Relaxed surfaces of SnBiCs (P63mc)

Miller indices refer to the conventional cell with roughly a = 4.6 Å, c = 14.5 Å. A slab's termination, or an adsorbate's site, needn't be the most stable one. Unless it was free, the lattice is the bulk crystal's, which may come from another functional.

A (10-10) slab (8 Bi, 8 Cs and 8 Sn atoms), relaxed in r2SCAN:
24
Lattice="4.6173 0 0 0 14.3012 0 0 0 32.3748" pbc="T T F"
Cs 2.309 10.844 9.187
Bi 2.309 1.35 9.366
Sn 0 13.871 9.866
Cs 0 4.372 10.495
Bi 0 8.325 10.739
Sn 2.309 0.067 12.197
Sn 2.309 7.233 12.249
Cs 0 11.272 13.325
Bi 0 1.594 13.459
Cs 2.309 4.414 14.879
Bi 2.309 8.628 14.975
Sn 0 0.091 16.049
Sn 0 7.242 16.326
Bi 2.309 1.477 17.4
Cs 2.309 11.564 17.496
Bi 0 8.744 18.916
Cs 0 4.121 19.05
Sn 2.309 0.082 20.126
Sn 2.309 7.217 20.177
Bi 0 1.174 21.636
Cs 0 11.522 21.88
Sn 0 6.72 22.509
Bi 2.309 8.5 23.009
Cs 2.309 3.694 23.187

A (10-10) slab (8 Bi, 8 Cs and 8 Sn atoms), relaxed in r2SCAN:
24
Lattice="4.6173 0 0 0 14.3012 0 0 0 32.3748" pbc="T T F"
Cs 2.309 10.826 9.143
Bi 2.309 1.372 9.336
Sn 0 13.862 9.74
Cs 0 4.367 10.503
Bi 0 8.329 10.746
Sn 2.309 0.061 12.144
Sn 2.309 7.237 12.256
Cs 0 11.297 13.311
Bi 0 1.585 13.439
Cs 2.309 4.404 14.876
Bi 2.309 8.627 14.978
Sn 0 0.092 16.037
Sn 0 7.243 16.338
Bi 2.309 1.476 17.397
Cs 2.309 11.555 17.499
Bi 0 8.735 18.936
Cs 0 4.146 19.063
Sn 2.309 0.087 20.119
Sn 2.309 7.212 20.231
Bi 0 1.178 21.629
Cs 0 11.517 21.871
Sn 0 6.712 22.635
Bi 2.309 8.523 23.039
Cs 2.309 3.676 23.231

A (10-10) slab (8 Bi, 8 Cs and 8 Sn atoms), relaxed in r2SCAN:
24
Lattice="4.6173 0 0 0 14.3012 0 0 0 31.0419" pbc="T T F"
Cs 0 3.957 7.848
Bi 0 7.928 7.906
Sn 2.309 0.675 9.18
Sn 2.309 7.136 9.513
Cs 0 11.316 10.048
Bi 0 1.274 10.899
Bi 2.309 8.587 12.138
Cs 2.309 4.238 12.155
Sn 0 7.182 13.493
Sn 0 0.014 13.614
Cs 2.309 11.396 14.742
Bi 2.309 1.461 14.898
Bi 0 8.612 16.144
Cs 0 4.246 16.3
Sn 2.309 7.164 17.428
Sn 2.309 0.031 17.549
Bi 0 1.436 18.904
Cs 0 11.388 18.887
Bi 2.309 8.425 20.143
Cs 2.309 4.166 20.994
Sn 0 14.286 21.529
Sn 0 7.826 21.862
Bi 2.309 0.777 23.136
Cs 2.309 11.108 23.194

A (0001) slab (4 Bi, 4 Cs and 4 Sn atoms), relaxed in r2SCAN with the first 4 atoms held:
12
Lattice="4.6173 0 0 0 7.9974 0 0 0 30.6812" pbc="T T F"
Bi 2.309 1.333 12.518
Bi 0 5.332 12.518
Cs 0 2.666 15.341
Cs 2.309 6.665 15.341
Cs 2.309 1.272 8.546
Sn 2.309 4.053 11.038
Sn 0 7.956 11.128
Sn 0 0.027 18.172
Sn 2.309 3.948 18.303
Bi 2.309 6.739 19.587
Bi 0 2.562 19.74
Cs 0 5.376 22.018

A (21-30) slab (14 Bi, 14 Cs and 14 Sn atoms), relaxed in r2SCAN with the first 16 atoms held:
42
Lattice="12.2162 0 0 0 14.3012 0 0 0 26.9596" pbc="T T F"
Bi 6.108 1.378 11.717
Cs 6.108 11.352 11.717
Cs 8.726 4.202 12.22
Bi 8.726 8.529 12.22
Sn 11.344 7.105 12.724
Sn 11.344 14.256 12.724
Bi 1.745 1.378 13.228
Cs 1.745 11.352 13.228
Cs 4.363 4.202 13.732
Bi 4.363 8.529 13.732
Sn 6.981 7.105 14.235
Sn 6.981 14.256 14.235
Bi 9.598 1.378 14.739
Cs 9.598 11.352 14.739
Cs 0 4.202 15.243
Bi 0 8.529 15.243
Cs 2.956 11.135 8.594
Bi 2.689 1.269 8.749
Cs 5.536 3.913 8.677
Bi 5.225 7.918 9.015
Sn 7.975 7.531 9.542
Cs 10.342 10.845 9.523
Sn 0.499 13.962 9.608
Cs 0.775 4.599 9.935
Bi 10.565 1.595 10.158
Bi 0.853 8.515 10.691
Sn 8.459 14.058 10.898
Sn 3.452 7.209 11.244
Sn 3.481 14.158 11.259
Sn 2.656 0.058 15.716
Sn 2.627 7.008 15.7
Sn 9.866 6.907 16.062
Bi 5.255 1.365 16.269
Bi 7.759 8.745 16.802
Cs 5.333 11.75 17.024
Sn 10.349 0.38 17.418
Cs 7.982 3.694 17.436
Sn 5.609 6.811 17.352
Bi 0.883 0.768 17.945
Bi 3.419 8.42 18.21
Cs 0.572 11.064 18.283
Cs 3.152 3.985 18.366
